Relaxed surfaces of PdNi4 (R-3m)

Miller indices refer to the conventional cell with roughly a = 2.5 Å, c = 30.8 Å. A slab's termination, or an adsorbate's site, needn't be the most stable one. Unless it was free, the lattice is the bulk crystal's, which may come from another functional.

A (0001) slab (8 Ni and 2 Pd atoms, net moment 7 μB), relaxed in r2SCAN+rVV10 with the first 4 atoms held:
10
Lattice="2.5511 0 0 -1.2755 2.2093 0 0 0 32.4474" pbc="T T F"
Ni 0 0 12.962
Pd 1.276 0.736 15.137
Ni 0 1.473 17.311
Ni 0 0 19.244
Ni 0 0 7.144
Ni 1.276 0.736 9.072
Ni 0 1.473 11.026
Ni 1.276 0.736 21.213
Ni 0 1.473 23.15
Pd 0 0 25.293

A (01-15) slab (20 Ni and 5 Pd atoms, net moment 17.6 μB), relaxed in r2SCAN+rVV10:
25
Lattice="2.5511 0 0 1.2755 10.8169 0 0 0 22.6848" pbc="T T F"
Pd 2.551 8.539 6.901
Ni 1.276 6.153 7.246
Ni 1.276 10.753 7.292
Ni 1.276 1.993 7.391
Ni 2.551 4.087 7.368
Pd 1.276 7.811 9.146
Ni 2.551 1.306 9.345
Ni 2.551 5.5 9.289
Ni 2.551 10.039 9.267
Ni 1.276 3.406 9.36
Ni 1.276 0.583 11.312
Pd 2.551 7.057 11.342
Ni 1.276 9.33 11.329
Ni 2.551 2.713 11.373
Ni 1.276 4.783 11.355
Ni 1.276 1.99 13.34
Ni 1.276 10.707 13.325
Ni 2.551 4.074 13.418
Ni 2.551 8.613 13.396
Pd 1.276 6.302 13.539
Ni 2.551 1.303 15.294
Ni 2.551 10.026 15.316
Ni 1.276 3.36 15.393
Ni 1.276 7.96 15.439
Pd 2.551 5.574 15.784

A (01-12) slab (40 Ni and 10 Pd atoms, net moment 34.9 μB), relaxed in r2SCAN+rVV10:
50
Lattice="2.5511 0 0 0 20.5539 0 0 0 25.2125" pbc="T T F"
Pd 0 20.276 6.958
Ni 1.276 7.758 7.749
Ni 1.276 18.18 7.745
Ni 0 5.811 8.199
Ni 0 16.208 8.275
Ni 1.276 3.821 8.661
Ni 1.276 14.176 8.662
Pd 1.276 9.971 8.892
Ni 0 1.822 8.963
Ni 0 12.164 8.967
Pd 1.276 20.221 9.301
Ni 0 7.665 9.763
Ni 0 17.978 9.892
Ni 1.276 5.615 10.29
Ni 1.276 15.944 10.334
Ni 0 3.565 10.714
Ni 0 13.888 10.716
Ni 1.276 11.849 11.033
Ni 1.276 1.539 11.134
Pd 0 9.639 11.279
Pd 0 19.875 11.614
Ni 1.276 7.404 11.903
Ni 1.276 17.673 12.062
Ni 0 5.384 12.405
Ni 0 15.656 12.411
Ni 1.276 3.31 12.808
Ni 1.276 13.592 12.801
Ni 0 11.575 13.15
Ni 0 1.29 13.31
Pd 1.276 9.373 13.599
Pd 1.276 19.608 13.934
Ni 0 7.155 14.078
Ni 0 17.398 14.179
Ni 1.276 5.129 14.498
Ni 1.276 15.36 14.496
Ni 0 3.079 14.923
Ni 0 13.304 14.878
Ni 1.276 11.269 15.321
Ni 1.276 1.029 15.449
Pd 0 9.027 15.911
Ni 1.276 6.872 16.249
Ni 1.276 17.083 16.246
Pd 0 19.276 16.321
Ni 0 4.873 16.551
Ni 0 15.071 16.551
Ni 1.276 13.039 16.938
Ni 1.276 2.882 17.013
Ni 0 0.936 17.463
Ni 0 11.068 17.467
Pd 1.276 8.972 18.255

A (01-18) slab (48 Ni and 12 Pd atoms, net moment 42.2 μB), relaxed in r2SCAN+rVV10:
60
Lattice="2.5511 0 0 0 23.508 0 0 0 25.7504" pbc="T T F"
Pd 0 0.269 6.971
Ni 1.276 2.276 7.712
Ni 1.276 13.658 7.831
Ni 0 15.721 8.107
Ni 0 4.222 8.182
Ni 1.276 17.806 8.435
Ni 1.276 6.265 8.499
Pd 1.276 10.663 8.568
Ni 0 8.314 8.651
Ni 0 19.879 8.68
Pd 1.276 22.186 8.72
Ni 0 1.001 9.449
Ni 0 12.676 9.582
Ni 1.276 14.75 9.944
Ni 1.276 3.115 9.968
Ni 0 16.853 10.279
Ni 0 5.219 10.352
Ni 1.276 7.318 10.598
Ni 1.276 18.951 10.565
Pd 0 9.665 10.776
Pd 0 21.27 10.872
Ni 1.276 23.494 11.312
Ni 1.276 11.772 11.424
Ni 0 2.03 11.737
Ni 0 13.786 11.792
Ni 1.276 15.867 12.111
Ni 1.276 4.149 12.178
Ni 0 6.226 12.534
Ni 0 17.913 12.473
Pd 1.276 8.502 12.842
Pd 1.276 20.115 12.909
Ni 0 22.392 13.217
Ni 0 10.704 13.277
Ni 1.276 0.961 13.572
Ni 1.276 12.75 13.639
Ni 0 3.08 14.013
Ni 0 14.831 13.959
Ni 1.276 16.846 14.327
Ni 1.276 5.124 14.438
Pd 0 7.348 14.878
Pd 0 18.953 14.974
Ni 1.276 9.667 15.186
Ni 1.276 21.3 15.152
Ni 0 23.399 15.399
Ni 0 11.764 15.472
Ni 1.276 1.994 15.782
Ni 1.276 13.867 15.807
Ni 0 15.941 16.169
Ni 0 4.108 16.302
Pd 1.276 6.432 17.03
Ni 0 8.738 17.071
Ni 0 20.304 17.099
Pd 1.276 17.954 17.182
Ni 1.276 10.812 17.315
Ni 1.276 22.353 17.251
Ni 0 0.888 17.569
Ni 0 12.897 17.643
Ni 1.276 14.959 17.919
Ni 1.276 2.834 18.038
Pd 0 4.841 18.779
